Relaxed structures: Cmmm Ta5B6(010) on R-3m KPrTe2(10-14)

9 cells of Ta5B6(010) on 2 of KPrTe2(10-14), with [100] along [1-210]; the film is strained by −1.3% and −1.8% in the plane and +0.9% along its normal. The learned potential PET-MAD placed the film on the substrate, for up to three pairs of terminations. DFT then relaxed up to 6 Å on each side of the interface, with the rest of the substrate held and the rest of the film rigid, and the same atoms of each slab alone.

The interface (108 B, 14 K, 14 Pr, 90 Ta and 28 Te atoms), relaxed in r2SCAN+rVV10:
254
Lattice="9.2523 0 0 0 9.7197 0 0 0 57.6" pbc="T T F"
Te 2.319 8.751 6.524
Te 6.945 8.751 6.524
K 0.006 6.1 6.684
K 4.632 6.1 6.684
Te 2.314 3.392 6.842
Te 6.94 3.392 6.842
Pr 0.003 1.121 6.922
Pr 4.63 1.121 6.922
Te -0.001 1.257 10.049
Te 4.625 1.257 10.049
Pr 2.313 3.522 10.075
Pr 6.939 3.522 10.075
K 2.313 8.35 10.063
K 6.939 8.35 10.063
Te 4.622 5.741 10.207
Te 9.248 5.741 10.207
Te 2.313 3.548 13.329
Te 6.939 3.548 13.329
K 0 0.912 13.464
K 4.626 0.912 13.464
Pr 0 5.772 13.464
Pr 4.626 5.772 13.464
Te 2.313 7.997 13.599
Te 6.939 7.997 13.599
Te 0 5.75 16.676
Te 4.626 5.75 16.676
K 2.313 3.114 16.811
K 6.939 3.114 16.811
Pr 2.313 7.974 16.811
Pr 6.939 7.974 16.811
Te 0 0.479 16.946
Te 4.626 0.479 16.946
Te 2.313 7.951 20.023
Te 6.939 7.951 20.023
Pr 0 0.456 20.158
Pr 4.626 0.456 20.158
K 0 5.316 20.158
K 4.626 5.316 20.158
Te 2.313 2.681 20.293
Te 6.939 2.681 20.293
Te 4.622 0.532 23.367
Te 9.243 0.533 23.367
Pr 2.305 2.803 23.467
K 6.932 7.611 23.465
Pr 6.932 2.8 23.554
K 2.305 7.622 23.555
Te 4.625 5.018 23.848
Te 9.234 5.019 23.859
Te 2.303 2.456 26.595
Te 6.921 2.61 26.698
K 4.61 0.05 26.826
K 9.236 0.053 26.828
Pr 0.127 4.6 27.21
Pr 4.47 4.61 27.205
Te 2.291 7.096 27.215
Te 6.917 7.243 27.867
B 2.284 4.152 29.544
B 5.254 7.311 29.515
B 8.572 7.311 29.516
B 2.285 7.352 29.463
B 2.285 0.832 29.611
B 5.345 0.842 29.614
B 8.479 0.843 29.614
B 5.351 4.088 29.602
B 8.474 4.088 29.603
Ta 6.912 2.421 30.211
Ta 0.747 2.457 30.345
Ta 3.824 2.456 30.342
Ta 6.912 8.995 30.337
Ta 6.912 5.649 30.355
Ta 0.757 5.697 30.416
Ta 3.814 5.697 30.413
Ta 0.747 9.002 30.392
Ta 3.825 9.002 30.39
B 2.286 7.342 31.217
B 5.394 7.328 31.246
B 8.429 7.328 31.247
B 2.286 0.868 31.328
B 5.378 0.857 31.311
B 8.445 0.857 31.312
B 2.286 4.08 31.282
B 5.376 4.077 31.288
B 8.447 4.077 31.289
B 0.741 7.338 32.232
B 3.83 7.338 32.231
B 6.912 7.328 32.236
B 0.743 0.852 32.283
B 3.828 0.852 32.282
B 6.912 0.863 32.262
B 0.746 4.089 32.272
B 3.826 4.089 32.271
B 6.912 4.075 32.256
Ta 2.286 2.475 33.014
Ta 5.37 2.471 32.995
Ta 8.453 2.471 32.996
Ta 2.286 5.725 32.989
Ta 5.374 5.714 32.993
Ta 8.45 5.714 32.993
Ta 2.286 8.941 33.003
Ta 5.376 8.947 32.994
Ta 8.447 8.947 32.994
Ta 0.744 0.852 34.815
Ta 3.828 0.852 34.815
Ta 6.912 0.852 34.815
Ta 0.744 4.091 34.815
Ta 3.828 4.091 34.815
Ta 6.912 4.091 34.815
Ta 0.744 7.331 34.815
Ta 3.828 7.331 34.815
Ta 6.912 7.331 34.815
B 2.286 2.471 35.563
B 5.37 2.471 35.563
B 8.454 2.471 35.563
B 2.286 5.711 35.563
B 5.37 5.711 35.563
B 8.454 5.711 35.563
B 2.286 8.951 35.563
B 5.37 8.951 35.563
B 8.454 8.951 35.563
B 0.744 2.471 36.611
B 3.828 2.471 36.611
B 6.912 2.471 36.611
B 0.744 5.711 36.611
B 3.828 5.711 36.611
B 6.912 5.711 36.611
B 0.744 8.951 36.611
B 3.828 8.951 36.611
B 6.912 8.951 36.611
Ta 2.286 0.851 37.36
Ta 5.37 0.851 37.36
Ta 8.454 0.851 37.36
Ta 2.286 4.091 37.36
Ta 5.37 4.091 37.36
Ta 8.454 4.091 37.36
Ta 2.286 7.331 37.36
Ta 5.37 7.331 37.36
Ta 8.454 7.331 37.36
Ta 0.743 2.471 39.18
Ta 3.828 2.471 39.18
Ta 6.912 2.471 39.18
Ta 0.743 5.711 39.18
Ta 3.828 5.711 39.18
Ta 6.912 5.711 39.18
Ta 0.743 8.951 39.18
Ta 3.828 8.951 39.18
Ta 6.912 8.951 39.18
B 2.286 0.852 39.913
B 5.37 0.852 39.913
B 8.454 0.852 39.913
B 2.286 4.092 39.913
B 5.37 4.092 39.913
B 8.454 4.092 39.913
B 2.286 7.332 39.913
B 5.37 7.332 39.913
B 8.454 7.332 39.913
B 0.744 0.852 40.885
B 3.828 0.852 40.885
B 6.912 0.852 40.885
B 0.744 4.091 40.885
B 3.828 4.091 40.885
B 6.912 4.091 40.885
B 0.744 7.331 40.885
B 3.828 7.331 40.885
B 6.912 7.331 40.885
Ta 2.286 2.472 41.791
Ta 5.37 2.472 41.791
Ta 8.454 2.472 41.791
Ta 2.286 5.712 41.791
Ta 5.37 5.712 41.791
Ta 8.454 5.712 41.791
Ta 2.286 8.952 41.791
Ta 5.37 8.952 41.791
Ta 8.454 8.952 41.791
B 0.744 0.852 42.697
B 3.828 0.852 42.697
B 6.912 0.852 42.697
B 0.744 4.091 42.697
B 3.828 4.091 42.697
B 6.912 4.091 42.697
B 0.744 7.331 42.697
B 3.828 7.331 42.697
B 6.912 7.331 42.697
B 2.286 0.852 43.669
B 5.37 0.852 43.669
B 8.454 0.852 43.669
B 2.286 4.091 43.669
B 5.37 4.091 43.669
B 8.454 4.091 43.669
B 2.286 7.331 43.669
B 5.37 7.331 43.669
B 8.454 7.331 43.669
Ta 0.744 2.471 44.402
Ta 3.828 2.471 44.402
Ta 6.912 2.471 44.402
Ta 0.744 5.711 44.402
Ta 3.828 5.711 44.402
Ta 6.912 5.711 44.402
Ta 0.744 8.951 44.402
Ta 3.828 8.951 44.402
Ta 6.912 8.951 44.402
Ta 2.285 0.85 46.217
Ta 5.37 0.85 46.217
Ta 8.454 0.85 46.217
Ta 2.285 4.09 46.217
Ta 5.37 4.09 46.217
Ta 8.454 4.09 46.217
Ta 2.285 7.33 46.217
Ta 5.37 7.33 46.217
Ta 8.454 7.33 46.217
B 0.743 2.47 46.955
B 3.827 2.47 46.955
B 6.912 2.47 46.955
B 0.743 5.709 46.955
B 3.827 5.709 46.955
B 6.912 5.709 46.955
B 0.743 8.949 46.955
B 3.827 8.949 46.955
B 6.912 8.949 46.955
B 2.285 2.469 48.019
B 5.37 2.469 48.019
B 8.454 2.469 48.019
B 2.285 5.709 48.019
B 5.37 5.709 48.019
B 8.454 5.709 48.019
B 2.285 8.949 48.019
B 5.37 8.949 48.019
B 8.454 8.949 48.019
Ta 0.744 0.849 48.72
Ta 3.828 0.849 48.72
Ta 6.912 0.849 48.72
Ta 0.744 4.089 48.72
Ta 3.828 4.089 48.72
Ta 6.912 4.089 48.72
Ta 0.744 7.329 48.72
Ta 3.828 7.329 48.72
Ta 6.912 7.329 48.72
Ta 2.289 2.469 50.623
Ta 5.373 2.469 50.623
Ta 8.457 2.469 50.623
Ta 2.289 5.709 50.623
Ta 5.373 5.709 50.623
Ta 8.457 5.709 50.623
Ta 2.289 8.948 50.623
Ta 5.373 8.948 50.623
Ta 8.457 8.948 50.623
B 0.747 0.849 51.021
B 3.831 0.849 51.021
B 6.915 0.849 51.021
B 0.747 4.088 51.021
B 3.831 4.088 51.021
B 6.915 4.088 51.021
B 0.747 7.328 51.021
B 3.831 7.328 51.021
B 6.915 7.328 51.021

The strained slab of Cmmm Ta5B6(010) alone (108 B and 90 Ta atoms), relaxed in r2SCAN+rVV10:
198
Lattice="9.2523 0 0 0 9.7197 0 0 0 34.56" pbc="T T F"
B 2.284 0.906 6.562
B 5.368 0.906 6.562
B 8.452 0.906 6.562
B 2.284 4.146 6.562
B 5.368 4.146 6.562
B 8.452 4.146 6.562
B 2.284 7.385 6.562
B 5.368 7.385 6.562
B 8.452 7.385 6.562
Ta 0.741 2.526 7.311
Ta 3.825 2.526 7.311
Ta 6.909 2.526 7.311
Ta 0.741 5.766 7.311
Ta 3.825 5.766 7.311
Ta 6.909 5.766 7.311
Ta 0.741 9.006 7.311
Ta 3.825 9.006 7.311
Ta 6.909 9.006 7.311
B 2.283 0.906 8.278
B 5.367 0.906 8.278
B 8.451 0.906 8.278
B 2.283 4.146 8.278
B 5.367 4.146 8.278
B 8.451 4.146 8.278
B 2.283 7.386 8.278
B 5.367 7.386 8.278
B 8.451 7.386 8.278
B 0.741 0.906 9.241
B 3.825 0.906 9.241
B 6.91 0.906 9.241
B 0.741 4.146 9.241
B 3.825 4.146 9.241
B 6.91 4.146 9.241
B 0.741 7.386 9.241
B 3.825 7.386 9.241
B 6.91 7.386 9.241
Ta 2.283 2.526 9.984
Ta 5.367 2.526 9.984
Ta 8.452 2.526 9.984
Ta 2.283 5.766 9.984
Ta 5.367 5.766 9.984
Ta 8.452 5.766 9.984
Ta 2.283 9.006 9.984
Ta 5.367 9.006 9.984
Ta 8.452 9.006 9.984
Ta 0.741 0.906 11.797
Ta 3.825 0.906 11.797
Ta 6.91 0.906 11.797
Ta 0.741 4.146 11.797
Ta 3.825 4.146 11.797
Ta 6.91 4.146 11.797
Ta 0.741 7.386 11.797
Ta 3.825 7.386 11.797
Ta 6.91 7.386 11.797
B 2.284 2.526 12.546
B 5.368 2.526 12.546
B 8.452 2.526 12.546
B 2.284 5.766 12.546
B 5.368 5.766 12.546
B 8.452 5.766 12.546
B 2.284 9.006 12.546
B 5.368 9.006 12.546
B 8.452 9.006 12.546
B 0.741 2.526 13.594
B 3.825 2.526 13.594
B 6.91 2.526 13.594
B 0.741 5.766 13.594
B 3.825 5.766 13.594
B 6.91 5.766 13.594
B 0.741 9.006 13.594
B 3.825 9.006 13.594
B 6.91 9.006 13.594
Ta 2.283 0.906 14.342
Ta 5.367 0.906 14.342
Ta 8.451 0.906 14.342
Ta 2.283 4.146 14.342
Ta 5.367 4.146 14.342
Ta 8.451 4.146 14.342
Ta 2.283 7.386 14.342
Ta 5.367 7.386 14.342
Ta 8.451 7.386 14.342
Ta 0.741 2.526 16.162
Ta 3.825 2.526 16.162
Ta 6.909 2.526 16.162
Ta 0.741 5.766 16.162
Ta 3.825 5.766 16.162
Ta 6.909 5.766 16.162
Ta 0.741 9.006 16.162
Ta 3.825 9.006 16.162
Ta 6.909 9.006 16.162
B 2.283 0.906 16.896
B 5.367 0.906 16.896
B 8.451 0.906 16.896
B 2.283 4.146 16.896
B 5.367 4.146 16.896
B 8.451 4.146 16.896
B 2.283 7.386 16.896
B 5.367 7.386 16.896
B 8.451 7.386 16.896
B 0.741 0.906 17.867
B 3.825 0.906 17.867
B 6.91 0.906 17.867
B 0.741 4.146 17.867
B 3.825 4.146 17.867
B 6.91 4.146 17.867
B 0.741 7.386 17.867
B 3.825 7.386 17.867
B 6.91 7.386 17.867
Ta 2.284 2.526 18.774
Ta 5.368 2.526 18.774
Ta 8.452 2.526 18.774
Ta 2.284 5.766 18.774
Ta 5.368 5.766 18.774
Ta 8.452 5.766 18.774
Ta 2.284 9.006 18.774
Ta 5.368 9.006 18.774
Ta 8.452 9.006 18.774
B 0.742 0.906 19.679
B 3.826 0.906 19.679
B 6.91 0.906 19.679
B 0.742 4.146 19.679
B 3.826 4.146 19.679
B 6.91 4.146 19.679
B 0.742 7.386 19.679
B 3.826 7.386 19.679
B 6.91 7.386 19.679
B 2.284 0.906 20.651
B 5.368 0.906 20.651
B 8.452 0.906 20.651
B 2.284 4.146 20.651
B 5.368 4.146 20.651
B 8.452 4.146 20.651
B 2.284 7.386 20.651
B 5.368 7.386 20.651
B 8.452 7.386 20.651
Ta 0.741 2.526 21.385
Ta 3.825 2.526 21.385
Ta 6.91 2.526 21.385
Ta 0.741 5.766 21.385
Ta 3.825 5.766 21.385
Ta 6.91 5.766 21.385
Ta 0.741 9.006 21.385
Ta 3.825 9.006 21.385
Ta 6.91 9.006 21.385
Ta 2.283 0.904 23.2
Ta 5.367 0.904 23.2
Ta 8.451 0.904 23.2
Ta 2.283 4.144 23.2
Ta 5.367 4.144 23.2
Ta 8.451 4.144 23.2
Ta 2.283 7.384 23.2
Ta 5.367 7.384 23.2
Ta 8.451 7.384 23.2
B 0.741 2.524 23.938
B 3.825 2.524 23.938
B 6.909 2.524 23.938
B 0.741 5.764 23.938
B 3.825 5.764 23.938
B 6.909 5.764 23.938
B 0.741 9.004 23.938
B 3.825 9.004 23.938
B 6.909 9.004 23.938
B 2.283 2.523 25.002
B 5.367 2.523 25.002
B 8.451 2.523 25.002
B 2.283 5.763 25.002
B 5.367 5.763 25.002
B 8.451 5.763 25.002
B 2.283 9.003 25.002
B 5.367 9.003 25.002
B 8.451 9.003 25.002
Ta 0.742 0.903 25.703
Ta 3.826 0.903 25.703
Ta 6.91 0.903 25.703
Ta 0.742 4.143 25.703
Ta 3.826 4.143 25.703
Ta 6.91 4.143 25.703
Ta 0.742 7.383 25.703
Ta 3.826 7.383 25.703
Ta 6.91 7.383 25.703
Ta 2.287 2.523 27.606
Ta 5.371 2.523 27.606
Ta 8.455 2.523 27.606
Ta 2.287 5.763 27.606
Ta 5.371 5.763 27.606
Ta 8.455 5.763 27.606
Ta 2.287 9.003 27.606
Ta 5.371 9.003 27.606
Ta 8.455 9.003 27.606
B 0.745 0.903 28.004
B 3.829 0.903 28.004
B 6.913 0.903 28.004
B 0.745 4.143 28.004
B 3.829 4.143 28.004
B 6.913 4.143 28.004
B 0.745 7.383 28.004
B 3.829 7.383 28.004
B 6.913 7.383 28.004
